Relaxed structures: Pm-3m Ba3SnO(110) on Fm-3m Co2MnSi(110)

1 cell of Ba3SnO(110) on 2 of Co2MnSi(110), with [001] along [001]; the film is strained by +2.5% and +2.5% in the plane and −1.3% along its normal. The learned potential PET-MAD placed the film on the substrate, for up to three pairs of terminations. DFT then relaxed up to 6 Å on each side of the interface, with the rest of the substrate held and the rest of the film rigid, and the same atoms of each slab alone.

The interface (9 Ba, 24 Co, 12 Mn, 3 O, 12 Si and 3 Sn atoms), relaxed in r2SCAN+rVV10:
63
Lattice="0 5.573 0 -7.8814 0 0 0 0 38.4" pbc="T T F"
Si -5.911 0 7.684
Si -1.97 0 7.684
Co -3.941 1.393 7.684
Co 0 1.393 7.684
Mn -5.911 2.787 7.684
Mn -1.97 2.787 7.684
Co -3.941 4.18 7.684
Co 0 4.18 7.684
Mn -3.941 0 9.654
Mn 0 0 9.654
Co -5.911 1.393 9.654
Co -1.97 1.393 9.654
Si -3.941 2.787 9.654
Si 0 2.787 9.654
Co -5.911 4.18 9.654
Co -1.97 4.18 9.654
Si -5.911 0 11.624
Si -1.97 0 11.624
Co -3.941 1.393 11.624
Co 0 1.393 11.624
Mn -5.911 2.787 11.624
Mn -1.97 2.787 11.624
Co -3.941 4.18 11.624
Co 0 4.18 11.624
Mn -3.946 0.002 13.584
Co -5.915 1.389 13.6
Co -1.968 1.39 13.59
Si -7.879 2.787 13.603
Si -3.945 2.785 13.591
Co -5.912 4.184 13.598
Co -1.971 4.185 13.589
Mn -7.879 5.571 13.586
Co -3.943 1.38 15.543
Mn -1.966 2.79 15.536
Co -3.939 4.191 15.543
Co -7.873 1.364 15.562
Mn -5.907 2.788 15.563
Co -7.875 4.208 15.566
Si -5.909 5.571 15.633
Si -1.965 5.57 15.573
Si -3.912 2.786 17.447
Si -0.009 2.783 17.409
Co -1.973 1.427 17.465
Co -1.977 4.146 17.504
Mn -3.942 0.001 17.567
Co -5.89 1.487 17.585
Co -5.894 4.084 17.587
Mn -7.862 0 17.69
Ba -1.86 2.553 20.251
Ba -4.714 5.516 20.926
O -4.101 2.248 21.782
Sn -0.449 5.296 21.974
Ba -6.188 2.53 23.486
Ba -2.464 2.404 23.655
O -0.234 2.46 25.537
Sn -4.179 5.245 25.54
Ba -0.237 5.246 25.538
Ba -2.452 2.462 27.165
Ba -6.4 2.457 27.707
Sn -0.412 5.244 29.184
O -3.816 2.456 29.314
Ba -4.252 5.248 29.298
Ba -1.816 2.458 30.804

The strained slab of Pm-3m Ba3SnO(110) alone (9 Ba, 3 O and 3 Sn atoms), relaxed in r2SCAN+rVV10:
15
Lattice="0 5.573 0 -7.8814 0 0 0 0 24" pbc="T T F"
Ba -1.509 2.503 6.676
O -3.544 2.619 8.122
Ba -4.141 5.159 8.184
Sn -0.216 5.265 8.404
Ba -6.181 2.448 10.091
Ba -2.219 2.427 10.234
O -0.099 2.453 12.044
Sn -4.044 5.239 12.047
Ba -0.102 5.239 12.045
Ba -2.317 2.455 13.672
Ba -6.265 2.45 14.215
Sn -0.277 5.237 15.691
O -3.682 2.449 15.822
Ba -4.117 5.242 15.806
Ba -1.682 2.451 17.312
